Relaxed surfaces of InTa2C (R-3m)

Miller indices refer to the conventional cell with roughly a = 3.1 Å, c = 69.2 Å. A slab's termination, or an adsorbate's site, needn't be the most stable one. Unless it was free, the lattice is the bulk crystal's, which may come from another functional.

A (0001) slab (3 C, 3 In and 6 Ta atoms), relaxed in r2SCAN with the first 7 atoms held:
12
Lattice="3.1262 0 0 -1.5631 2.7074 0 0 0 35.0602" pbc="T T F"
Ta 0 0 12.352
Ta 0 1.805 14.804
C 1.563 0.902 16.047
Ta 0 0 17.291
Ta 0 1.805 19.743
C 1.563 0.902 20.979
Ta 0 0 22.21
In 0 0 7.412
Ta 0 1.805 9.885
C 1.563 0.902 11.121
In 0 1.805 24.626
In 0 1.805 27.533

A (0001) slab (3 C, 3 In and 6 Ta atoms), relaxed in RPBE with the first 7 atoms held:
12
Lattice="3.1584 0 0 -1.5792 2.7353 0 0 0 35.3146" pbc="T T F"
In 0 0 6.147
Ta 0 1.824 8.685
C 1.579 0.912 9.917
Ta 0 0 11.16
Ta 0 1.824 13.637
C 1.579 0.912 14.885
Ta 0 0 16.133
Ta 0 1.824 18.611
C 1.579 0.912 19.854
Ta 0 0 21.091
In 0 1.824 23.557
In 0 1.824 26.543

A (0001) slab with CO added as an adsorbate (13 C, 12 In, 1 O and 24 Ta atoms), relaxed in RPBE with the first 20 atoms held:
50
Lattice="6.3168 0 0 -3.1584 5.4705 0 0 0 35.3146" pbc="T T F"
In 0 1.824 6.278
In 3.158 1.824 6.278
In -1.579 4.559 6.278
In 1.579 4.559 6.278
In 0 1.824 9.265
In 3.158 1.824 9.265
In -1.579 4.559 9.265
In 1.579 4.559 9.265
Ta 0 0 11.729
Ta 3.158 0 11.729
Ta -1.579 2.735 11.729
Ta 1.579 2.735 11.729
C 1.579 0.912 12.962
C 4.738 0.912 12.962
C 0 3.647 12.962
C 3.158 3.647 12.962
Ta 0 1.824 14.204
Ta 3.158 1.824 14.204
Ta -1.579 4.559 14.204
Ta 1.579 4.559 14.204
Ta 0 0 16.688
Ta 3.159 0.001 16.686
Ta -1.58 2.736 16.688
Ta 1.579 2.736 16.688
C 1.579 0.912 17.932
C 4.738 0.912 17.932
C 0 3.647 17.932
C 3.158 3.647 17.932
Ta 0 1.824 19.18
Ta 3.159 1.823 19.178
Ta -1.579 4.559 19.178
Ta 1.579 4.559 19.178
Ta -1.581 2.738 21.656
Ta 1.581 2.737 21.659
Ta -3.157 5.469 21.656
Ta -0.005 5.468 21.666
C 1.582 0.912 22.902
C 4.731 0.909 22.885
C 0.001 3.65 22.902
C 3.157 3.647 22.893
Ta -0.008 1.819 24.094
Ta 3.173 1.828 24.131
Ta -1.59 4.553 24.148
Ta 1.59 4.57 24.131
In 1.52 2.702 26.557
In -0.058 5.438 26.618
In -0.016 0.043 26.703
In -1.55 2.7 26.702
C 3.734 3.979 28.569
O 3.749 3.987 29.74
